Relaxed structures: Fm-3m KBr(100) on Fm-3m BaSe(100)

1 cell of KBr(100) on 1 of BaSe(100), with [01-1] along [011]; the film is strained by +1.0% and +1.0% in the plane and +0.1% along its normal. The learned potential PET-MAD placed the film on the substrate, for up to three pairs of terminations. DFT then relaxed up to 6 Å on each side of the interface, with the rest of the substrate held and the rest of the film rigid, and the same atoms of each slab alone.

The interface (6 Ba, 6 Br, 6 K and 6 Se atoms), relaxed in r2SCAN+rVV10:
24
Lattice="4.6734 0 0 0 4.6734 0 0 0 50.4" pbc="T T F"
Se 0.002 0.005 7.125
Ba 2.339 2.341 7.147
Ba 0.003 0.005 10.377
Se 2.338 2.343 10.383
Se 0 0 13.698
Ba 2.337 2.337 13.698
Ba 0 0 17.002
Se 2.337 2.337 17.002
Ba 2.336 2.329 20.306
Se 4.673 4.666 20.312
Se 2.336 2.323 23.605
Ba 4.673 4.66 23.58
K 2.335 2.307 26.881
Br 4.671 4.643 26.94
Br 2.321 2.269 30.184
K 4.657 4.605 30.183
K 2.329 2.254 33.444
Br 4.665 4.591 33.444
Br 2.329 2.254 36.718
K 4.665 4.591 36.718
K 2.34 2.262 39.999
Br 4.66 4.589 39.987
Br 2.328 2.252 43.268
K 4.666 4.59 43.251

The strained slab of Fm-3m KBr(100) alone (6 Br and 6 K atoms), relaxed in r2SCAN+rVV10:
12
Lattice="4.6734 0 0 0 4.6734 0 0 0 30.24" pbc="T T F"
Br 4.672 4.574 6.932
K 2.339 2.232 6.966
Br 2.336 2.23 10.22
K 0.003 4.562 10.207
K 2.331 2.238 13.483
Br 4.668 4.575 13.483
Br 2.331 2.238 16.758
K 4.668 4.575 16.758
K 2.343 2.247 20.039
Br 4.663 4.574 20.027
Br 2.331 2.236 23.308
K 4.669 4.575 23.291
